Relaxed point defects in YTa3N6 (P21/m)

Each is one defect in a periodic cell, named by the atoms that it adds and removes. Nearby atoms may have rearranged, and its site needn't be the most stable one. Unless it was free, the lattice is the bulk crystal's, which may come from another functional.

One interstitial Mg atom (MgN48Ta24Y8, charge +2), loosely relaxed in r2SCAN:
81
Lattice="-5.8451 0 -8.4467 8.5313 -6.3016 0.0018 -8.5313 -6.3016 -0.0018" pbc="T T T"
Ta -8.564 -8.647 -8.426
Ta -8.563 -5.489 -8.434
Ta -8.613 -2.338 -8.354
Ta -0.074 -5.49 -8.347
N -7.184 -10.238 -8.028
N -7.184 -7.096 -8.02
N 1.348 -7.098 -8.017
N -7.18 -3.955 -8.028
N -10.562 -8.679 -7.73
N -10.564 -5.498 -7.74
N -2.07 -8.651 -7.64
N -2.07 -5.528 -7.64
Y -5.799 -11.779 -6.827
Y -5.747 -8.669 -6.79
Y -5.747 -5.516 -6.797
Y -5.804 -2.396 -6.84
N -3.803 -0.774 -6.553
N -3.824 -3.911 -6.455
N -3.818 -10.257 -6.446
N -3.871 -7.081 -6.441
N -8.683 -8.669 -6.178
N -0.071 -8.654 -6.186
N -8.698 -5.495 -6.172
N -0.069 -5.501 -6.188
Ta -10.993 -5.439 -5.828
Ta -2.474 -2.453 -5.814
Ta -2.618 -8.655 -5.711
Ta -2.625 -5.547 -5.712
N -6.289 -10.203 -4.96
N -6.306 -7.069 -5.007
Ta 0.18 -7.04 -4.984
N 2.223 -7.047 -4.978
Ta -8.339 -3.895 -4.962
N -6.289 -3.923 -4.961
Ta 0.187 -3.887 -4.955
Ta -8.4 -7.045 -4.931
Mg 4.122 -7.085 -4.765
N -10.44 -7.085 -4.614
N -1.847 -10.23 -4.532
N -1.849 -7.085 -4.549
N -1.845 -3.94 -4.533
N -3.982 -8.668 -3.867
N -3.981 -5.514 -3.865
N 4.512 -5.537 -3.692
N -4.012 -2.364 -3.745
Ta -6.053 -8.685 -3.537
N 0.407 -8.692 -3.48
Ta -6.048 -5.599 -3.534
N -8.103 -5.546 -3.494
N 0.403 -5.521 -3.48
N 0.425 -2.364 -3.492
Ta 2.407 -8.795 -3.368
Ta 2.387 -5.488 -3.314
Ta -3.171 -10.216 -2.841
Ta -3.124 -7.078 -2.779
Ta -3.168 -3.943 -2.834
Ta -2.833 -0.768 -2.597
N -5.949 -7.092 -2.251
N 2.463 -7.118 -2.205
N -5.965 -4.023 -2.217
N 2.569 -3.869 -2.218
N -1.912 -8.658 -1.978
N -1.906 -5.536 -1.977
N -1.843 -2.36 -1.954
N -1.822 -11.829 -1.941
Y -0.058 -7.092 -1.652
Y -0.072 -10.238 -1.646
Y -8.455 -7.081 -1.615
Y -0.073 -3.93 -1.639
N -3.78 -7.093 -0.898
N 4.712 -7.09 -0.892
N 4.764 -3.986 -0.903
N -3.766 -3.896 -0.902
N 1.305 -5.489 -0.363
N 1.295 -8.68 -0.342
N -7.233 -5.502 -0.345
N 1.3 -2.359 -0.348
Ta 2.73 -10.234 -0.121
Ta -5.766 -7.107 -0.137
Ta 2.726 -7.109 -0.124
Ta 2.74 -3.973 -0.112

One interstitial Mg atom (MgN48Ta24Y8), loosely relaxed in r2SCAN:
81
Lattice="-5.8451 0 -8.4467 8.5313 -6.3016 0.0018 -8.5313 -6.3016 -0.0018" pbc="T T T"
Ta -8.564 -8.653 -8.421
Ta -8.561 -5.511 -8.42
Ta -0.058 -5.488 -8.342
Ta -8.593 -2.353 -8.338
N -7.182 -10.234 -8.07
N 1.356 -7.106 -8.064
N -7.188 -3.956 -8.062
N -7.201 -7.082 -8.049
N -10.552 -8.687 -7.712
N -10.555 -5.506 -7.722
N -2.052 -8.645 -7.607
N -2.053 -5.531 -7.601
Y -5.809 -8.666 -6.787
Y -5.808 -5.535 -6.786
Y 2.703 -5.485 -6.815
Y -5.834 -2.405 -6.818
N -3.818 -0.782 -6.546
N -3.855 -10.265 -6.437
N -3.933 -7.09 -6.416
N -3.867 -3.911 -6.44
N -8.579 -8.661 -6.228
N 0.067 -8.661 -6.213
N -8.624 -5.496 -6.202
N 0.087 -5.495 -6.234
Ta -11.012 -5.424 -5.828
Ta -2.504 -2.472 -5.829
Ta -2.702 -8.637 -5.733
Ta -2.717 -5.555 -5.727
N -6.295 -7.084 -4.977
N 2.229 -7.076 -4.998
Ta 0.205 -7.021 -5.005
Ta -8.333 -3.899 -4.961
N -6.275 -10.228 -4.943
Ta -8.42 -7.051 -4.891
N -6.278 -3.934 -4.94
Ta 0.19 -3.867 -4.95
Mg 4.128 -7.091 -4.748
N -1.845 -10.217 -4.568
N -10.449 -7.094 -4.634
N -1.849 -7.093 -4.607
N -1.839 -3.965 -4.573
N -3.995 -8.669 -3.795
N -3.996 -5.508 -3.795
N 4.521 -5.523 -3.69
N -4.009 -2.367 -3.708
N 0.413 -8.683 -3.489
Ta -6.043 -8.634 -3.539
Ta -6.056 -5.604 -3.525
N -8.117 -5.536 -3.506
N 0.405 -5.533 -3.504
N 0.405 -2.364 -3.517
Ta 2.399 -8.798 -3.356
Ta 2.396 -5.421 -3.362
Ta -3.115 -10.224 -2.833
Ta -3.02 -7.072 -2.773
Ta -3.109 -3.94 -2.823
Ta -2.819 -0.783 -2.584
N -6.075 -7.098 -2.197
N 2.453 -7.093 -2.219
N -6.07 -4.012 -2.176
N 2.449 -3.883 -2.181
N -1.811 -11.815 -1.955
N -1.862 -8.656 -1.981
N -1.856 -5.538 -1.981
N -1.815 -2.369 -1.96
Y -0.023 -7.083 -1.658
Y -0.042 -10.237 -1.647
Y -8.451 -7.082 -1.602
Y -0.039 -3.931 -1.639
N -3.807 -7.095 -0.95
N 4.713 -7.092 -0.903
N 4.743 -3.983 -0.931
N -3.782 -3.896 -0.927
N 1.306 -8.656 -0.317
N -7.234 -5.497 -0.312
N 1.306 -5.519 -0.317
N 1.292 -2.385 -0.314
Ta -5.792 -7.093 -0.151
Ta 2.724 -10.229 -0.128
Ta 2.717 -7.091 -0.149
Ta 2.721 -3.952 -0.131
